Relaxed surfaces of AgCd7Mg8Te16 (P-4)

Miller indices refer to the conventional cell with roughly a = 9.2 Å, c = 13.0 Å. A slab's termination, or an adsorbate's site, needn't be the most stable one. Unless it was free, the lattice is the bulk crystal's, which may come from another functional.

A (100) slab (AgCd7Mg8Te16), relaxed in RPBE with the first 16 atoms held:
32
Lattice="9.3485 0 0 0 13.3861 0 0 0 21.4805" pbc="T T F"
Te 2.301 5.014 9.538
Te 7.005 11.734 9.537
Ag 0 0 9.569
Mg 4.674 -0.001 9.569
Te 7.048 5.014 9.599
Mg 0 6.693 9.569
Cd 4.674 6.686 9.569
Te 2.343 11.734 9.601
Te 4.707 1.678 11.874
Te 9.316 1.652 11.912
Cd 2.312 3.332 11.914
Mg 7.029 3.334 11.906
Te 0.031 8.372 11.87
Te 4.637 8.363 11.938
Mg 2.337 10.052 11.888
Cd 7.004 10.054 11.881
Te 4.615 1.435 7.12
Te 0.006 1.454 7.106
Te 4.703 8.158 7.078
Te 9.311 8.159 7.135
Cd 6.982 2.79 7.799
Cd 2.339 9.512 7.821
Mg 7.001 9.524 7.842
Mg 2.315 2.785 7.857
Mg 0.001 12.833 13.604
Cd 0.003 6.158 13.683
Mg 4.672 6.158 13.652
Cd 4.673 12.841 13.673
Te 2.303 11.483 14.341
Te 2.369 4.811 14.412
Te 6.979 4.796 14.351
Te 7.046 11.501 14.389

A (100) slab (AgCd7Mg8Te16), relaxed in RPBE with the first 16 atoms held:
32
Lattice="9.3485 0 0 0 13.3861 0 0 0 21.4805" pbc="T T F"
Te 4.703 8.158 5.828
Te 4.615 1.435 5.87
Te 0.006 1.454 5.856
Te 9.311 8.159 5.885
Cd 6.982 2.79 6.549
Mg 2.315 2.785 6.607
Cd 2.339 9.512 6.571
Mg 7.001 9.524 6.592
Ag 0 0 8.319
Mg 4.674 -0.001 8.319
Te 2.301 5.014 8.288
Te 7.048 5.014 8.349
Mg 0 6.693 8.319
Cd 4.674 6.686 8.319
Te 7.005 11.734 8.287
Te 2.343 11.734 8.351
Te 4.711 1.73 10.601
Te 9.33 1.763 10.579
Te 0.043 8.401 10.61
Te 4.657 8.408 10.68
Mg 2.347 10.123 10.746
Mg 7.021 3.435 10.773
Cd 2.342 3.456 10.806
Cd 7.035 10.149 10.763
Mg 0.026 12.98 12.31
Cd 4.684 12.943 12.443
Cd 0.001 6.252 12.481
Mg 4.687 6.266 12.456
Te 2.297 11.613 13.142
Te 6.982 4.893 13.191
Te 7.083 11.656 13.196
Te 2.381 4.937 13.264

A (100) slab with Cl added as an adsorbate (AgCd7ClMg8Te16), relaxed in RPBE with the first 16 atoms held:
33
Lattice="9.3485 0 0 0 13.3861 0 0 0 21.4805" pbc="T T F"
Te 4.703 8.158 5.828
Te 4.615 1.435 5.87
Te 0.006 1.454 5.856
Te 9.311 8.159 5.885
Cd 6.982 2.79 6.549
Mg 2.315 2.785 6.607
Cd 2.339 9.512 6.571
Mg 7.001 9.524 6.592
Ag 0 0 8.319
Mg 4.674 -0.001 8.319
Te 2.301 5.014 8.288
Te 7.048 5.014 8.349
Mg 0 6.693 8.319
Cd 4.674 6.686 8.319
Te 7.005 11.734 8.287
Te 2.343 11.734 8.351
Te 9.117 1.788 10.51
Te 4.594 1.706 10.572
Te 4.602 8.392 10.631
Cd 2.209 3.392 10.721
Mg 6.812 3.498 10.798
Te 0.065 8.345 10.762
Cd 7.002 10.081 10.779
Mg 2.394 9.426 12.207
Mg 9.172 13.014 12.25
Cd 4.573 12.941 12.438
Cd 9.09 6.106 12.525
Mg 4.286 6.539 12.841
Te 2.106 4.704 13.198
Te 6.629 4.943 13.202
Te 6.95 11.628 13.184
Te 2.12 11.959 13.375
Cl 3.244 8.266 14.188
